Relaxed structures: Im-3m Fe(110) on Fm-3m Al(111)

6 cells of Fe(110) on 5 of Al(111), with [1-1-1] along [1-21]; the film is strained by +0.5% and −1.5% in the plane and +0.5% along its normal. The learned potential PET-MAD placed the film on the substrate, for up to three pairs of terminations. DFT then relaxed up to 6 Å on each side of the interface, with the rest of the substrate held and the rest of the film rigid, and the same atoms of each slab alone.

The interface (Al30Fe36), relaxed in r2SCAN+rVV10:
66
Lattice="0 4.8717 0 -7.0317 -2.4359 0 0 0 38.4" pbc="T T F"
Al -5.627 -1.633 7.287
Al -4.221 0.803 7.287
Al -1.408 0.803 7.287
Al -2.814 3.239 7.287
Al -0.002 3.239 7.287
Al -7.03 -0.816 9.606
Al -4.217 -0.816 9.606
Al -5.624 1.62 9.606
Al -2.811 1.62 9.606
Al -1.405 4.056 9.606
Al -5.625 0 11.902
Al -2.813 0 11.902
Al 0 0 11.902
Al -4.219 2.436 11.902
Al -1.406 2.436 11.902
Al -5.625 -1.624 14.199
Al -4.219 0.812 14.199
Al -1.406 0.812 14.199
Al -2.813 3.248 14.199
Al 0 3.248 14.199
Al -5.643 1.609 16.547
Al -2.816 1.648 16.539
Al -1.397 4.085 16.531
Al -4.192 -0.811 16.55
Al -0.004 1.62 16.553
Al -5.556 -0.133 18.791
Al -2.647 0.133 18.837
Al -4.332 2.331 18.84
Al -1.444 2.562 18.784
Al -6.999 2.436 18.932
Fe -5.712 -1.573 20.943
Fe -1.212 3.97 20.94
Fe -3.584 -0.037 21.032
Fe -5.859 0.907 20.967
Fe -1.058 1.493 20.952
Fe -3.341 2.392 21.02
Fe -4.637 -0.834 23.027
Fe -6.973 -0.022 22.994
Fe -2.279 0.78 23.013
Fe -4.633 1.609 23.016
Fe -6.972 2.415 22.985
Fe -2.277 3.223 23.019
Fe -5.801 -1.647 25.034
Fe -3.457 -0.02 25.041
Fe -5.804 0.792 25.032
Fe -1.107 1.6 25.031
Fe -3.453 2.413 25.04
Fe -1.11 4.039 25.032
Fe -4.627 -0.833 27.058
Fe -6.971 -0.021 27.058
Fe -2.283 0.79 27.058
Fe -4.627 1.603 27.058
Fe -6.971 2.414 27.058
Fe -2.283 3.226 27.058
Fe -5.799 -1.645 29.087
Fe -3.455 -0.021 29.087
Fe -5.799 0.791 29.087
Fe -1.111 1.603 29.087
Fe -3.455 2.414 29.087
Fe -1.111 4.038 29.087
Fe -4.627 -0.833 31.116
Fe -6.971 -0.021 31.116
Fe -2.283 0.79 31.116
Fe -4.627 1.603 31.116
Fe -6.971 2.414 31.116
Fe -2.283 3.226 31.116

The strained slab of Im-3m Fe(110) alone (Fe36), relaxed in r2SCAN+rVV10:
36
Lattice="0 4.8717 0 -7.0317 -2.4359 0 0 0 24" pbc="T T F"
Fe -5.796 -1.644 6.946
Fe -3.453 -0.02 6.946
Fe -5.796 0.792 6.946
Fe -1.109 1.604 6.946
Fe -3.453 2.416 6.946
Fe -1.109 4.04 6.946
Fe -4.625 -0.832 8.954
Fe -6.968 -0.02 8.954
Fe -2.281 0.792 8.954
Fe -4.625 1.604 8.954
Fe -6.968 2.416 8.954
Fe -2.281 3.228 8.954
Fe -5.796 -1.643 10.984
Fe -3.453 -0.019 10.984
Fe -5.796 0.792 10.984
Fe -1.109 1.604 10.984
Fe -3.453 2.416 10.984
Fe -1.109 4.04 10.984
Fe -4.625 -0.832 13.014
Fe -6.968 -0.019 13.014
Fe -2.281 0.792 13.014
Fe -4.625 1.604 13.014
Fe -6.968 2.416 13.014
Fe -2.281 3.228 13.014
Fe -5.796 -1.643 15.044
Fe -3.453 -0.019 15.044
Fe -5.796 0.792 15.044
Fe -1.109 1.604 15.044
Fe -3.453 2.416 15.044
Fe -1.109 4.04 15.044
Fe -4.625 -0.832 17.073
Fe -6.968 -0.019 17.073
Fe -2.281 0.792 17.073
Fe -4.625 1.604 17.073
Fe -6.968 2.416 17.073
Fe -2.281 3.228 17.073
